Relaxed surfaces of WOs3 (P63/mmc)

Miller indices refer to the conventional cell with roughly a = 5.5 Å, c = 4.4 Å. A slab's termination, or an adsorbate's site, needn't be the most stable one. Unless it was free, the lattice is the bulk crystal's, which may come from another functional.

A (0001) slab (12 Os and 4 W atoms), relaxed in RPBE:
16
Lattice="5.5702 0 0 -2.7851 4.8239 0 0 0 21.3794" pbc="T T F"
Os 0 1.617 7.434
Os -1.385 4.016 7.434
Os 1.385 4.016 7.434
W 2.785 1.608 7.481
W 0 3.216 9.515
Os 1.403 0.81 9.551
Os 4.167 0.81 9.551
Os 2.785 3.204 9.551
Os 0 1.62 11.829
Os -1.382 4.014 11.829
Os 1.382 4.014 11.829
W 2.785 1.608 11.865
Os 1.4 0.808 13.946
Os 4.17 0.808 13.946
W 0 3.216 13.898
Os 2.785 3.207 13.946

A (0001) slab with N added as an adsorbate (1 N, 36 Os and 12 W atoms), relaxed in RPBE with the first 24 atoms held:
49
Lattice="0 9.6478 0 -8.3552 4.8239 0 0 0 21.3794" pbc="T T F"
W -2.785 1.608 6.231
Os 0 1.617 6.184
Os -6.955 4.016 6.184
Os -4.185 4.016 6.184
Os -1.385 4.016 6.184
W -5.57 6.432 6.231
Os -2.785 6.441 6.184
W 0 6.432 6.231
Os -6.97 8.839 6.184
Os -4.17 8.839 6.184
Os -1.4 8.839 6.184
Os -5.57 11.265 6.184
Os -1.403 0.81 8.301
W -5.57 3.216 8.265
Os -2.785 3.204 8.301
W 0 3.216 8.265
Os -6.952 5.634 8.301
Os -4.188 5.634 8.301
Os -1.382 5.634 8.301
Os -5.57 8.028 8.301
W -2.785 8.04 8.265
Os 0 8.028 8.301
Os -6.973 10.458 8.301
Os -4.167 10.458 8.301
W -2.785 1.608 10.601
Os -6.951 4.018 10.568
Os -4.189 4.018 10.568
Os -1.393 4.02 10.562
Os -8.351 6.443 10.568
W -5.57 6.432 10.592
Os -2.789 6.443 10.568
W 0 6.432 10.601
Os -6.97 8.835 10.568
Os -4.17 8.835 10.568
Os -1.392 8.844 10.562
Os -5.57 11.255 10.562
W -0.072 3.258 12.628
W -2.713 8.082 12.628
W -5.57 12.78 12.628
Os -1.398 0.831 12.692
Os -2.806 3.198 12.692
Os -7.004 5.604 12.732
Os -4.137 5.604 12.731
Os -1.387 5.655 12.692
Os -5.57 8.087 12.731
Os -6.989 10.443 12.692
Os -4.152 10.443 12.692
Os -8.334 12.846 12.692
N -5.57 6.432 13.786

A (0001) slab with N added as an adsorbate (1 N, 36 Os and 12 W atoms), relaxed in RPBE with the first 24 atoms held:
49
Lattice="0 9.6478 0 -8.3552 4.8239 0 0 0 21.3794" pbc="T T F"
W -2.785 1.608 6.231
Os 0 1.617 6.184
Os -6.955 4.016 6.184
Os -4.185 4.016 6.184
Os -1.385 4.016 6.184
W -5.57 6.432 6.231
Os -2.785 6.441 6.184
W 0 6.432 6.231
Os -6.97 8.839 6.184
Os -4.17 8.839 6.184
Os -1.4 8.839 6.184
Os -5.57 11.265 6.184
Os -1.403 0.81 8.301
W -5.57 3.216 8.265
Os -2.785 3.204 8.301
W 0 3.216 8.265
Os -6.952 5.634 8.301
Os -4.188 5.634 8.301
Os -1.382 5.634 8.301
Os -5.57 8.028 8.301
W -2.785 8.04 8.265
Os 0 8.028 8.301
Os -6.973 10.458 8.301
Os -4.167 10.458 8.301
W -2.784 1.609 10.599
Os -6.95 4.016 10.556
Os -4.182 4.019 10.563
Os -1.386 4.025 10.566
Os -8.348 6.435 10.567
W -5.584 6.428 10.6
Os -2.782 6.445 10.556
W -0.011 6.422 10.6
Os -6.963 8.844 10.561
Os -4.175 8.845 10.579
Os -1.395 8.84 10.563
Os -5.568 11.258 10.579
W -5.55 3.222 12.635
W -2.77 8.055 12.635
Os -2.793 3.214 12.693
W -0.07 3.175 12.686
Os -6.953 5.553 12.681
Os -4.2 5.642 12.681
Os -1.453 5.673 12.681
Os -5.52 8.01 12.736
Os 0.001 8.013 12.681
Os -1.398 10.445 12.693
Os -6.963 10.509 12.736
Os -4.106 10.493 12.689
N -6.984 8.831 13.774

A (0001) slab with O added as an adsorbate (1 O, 36 Os and 12 W atoms), relaxed in RPBE with the first 24 atoms held:
49
Lattice="0 9.6478 0 -8.3552 4.8239 0 0 0 21.3794" pbc="T T F"
W -2.785 1.608 6.231
Os 0 1.617 6.184
Os -6.955 4.016 6.184
Os -4.185 4.016 6.184
Os -1.385 4.016 6.184
W -5.57 6.432 6.231
Os -2.785 6.441 6.184
W 0 6.432 6.231
Os -6.97 8.839 6.184
Os -4.17 8.839 6.184
Os -1.4 8.839 6.184
Os -5.57 11.265 6.184
Os -1.403 0.81 8.301
W -5.57 3.216 8.265
Os -2.785 3.204 8.301
W 0 3.216 8.265
Os -6.952 5.634 8.301
Os -4.188 5.634 8.301
Os -1.382 5.634 8.301
Os -5.57 8.028 8.301
W -2.785 8.04 8.265
Os 0 8.028 8.301
Os -6.973 10.458 8.301
Os -4.167 10.458 8.301
W -2.785 1.608 10.593
Os -6.953 4.014 10.556
Os -4.184 4.014 10.559
Os -1.388 4.019 10.572
Os -8.353 6.436 10.572
W -5.582 6.433 10.61
Os -2.785 6.443 10.555
W -0.005 6.42 10.61
Os -6.963 8.843 10.561
Os -4.18 8.838 10.588
Os -1.401 8.841 10.559
Os -5.576 11.257 10.588
W -5.559 3.214 12.636
W -2.781 8.05 12.636
Os -2.786 3.211 12.692
W -0.067 3.177 12.675
Os -6.952 5.562 12.681
Os -4.195 5.648 12.679
Os -1.444 5.67 12.681
Os -5.508 7.998 12.736
Os -6.968 10.526 12.736
Os -4.114 10.489 12.691
Os -1.397 10.453 12.692
Os -8.346 12.837 12.679
O -7.026 8.807 13.886

A (0001) slab with O added as an adsorbate (1 O, 36 Os and 12 W atoms), relaxed in RPBE with the first 24 atoms held:
49
Lattice="0 9.6478 0 -8.3552 4.8239 0 0 0 21.3794" pbc="T T F"
W -2.785 1.608 6.231
Os 0 1.617 6.184
Os -6.955 4.016 6.184
Os -4.185 4.016 6.184
Os -1.385 4.016 6.184
W -5.57 6.432 6.231
Os -2.785 6.441 6.184
W 0 6.432 6.231
Os -6.97 8.839 6.184
Os -4.17 8.839 6.184
Os -1.4 8.839 6.184
Os -5.57 11.265 6.184
Os -1.403 0.81 8.301
W -5.57 3.216 8.265
Os -2.785 3.204 8.301
W 0 3.216 8.265
Os -6.952 5.634 8.301
Os -4.188 5.634 8.301
Os -1.382 5.634 8.301
Os -5.57 8.028 8.301
W -2.785 8.04 8.265
Os 0 8.028 8.301
Os -6.973 10.458 8.301
Os -4.167 10.458 8.301
W -2.785 1.608 10.596
Os -6.952 4.021 10.573
Os -4.188 4.021 10.573
Os -1.391 4.019 10.56
Os -8.348 6.441 10.573
W -5.57 6.432 10.591
Os -2.792 6.441 10.573
W 0 6.432 10.596
Os -6.967 8.834 10.573
Os -4.173 8.834 10.573
Os -1.394 8.843 10.56
Os -5.57 11.258 10.56
W -0.066 3.255 12.629
W -2.718 8.078 12.629
W -5.57 12.787 12.629
Os -1.391 0.829 12.688
Os -2.807 3.205 12.688
Os -7.013 5.599 12.727
Os -4.127 5.599 12.727
Os -1.394 5.653 12.688
Os -5.57 8.098 12.727
Os -6.983 10.439 12.688
Os -4.157 10.438 12.688
Os -8.333 12.853 12.688
O -5.57 6.432 13.907
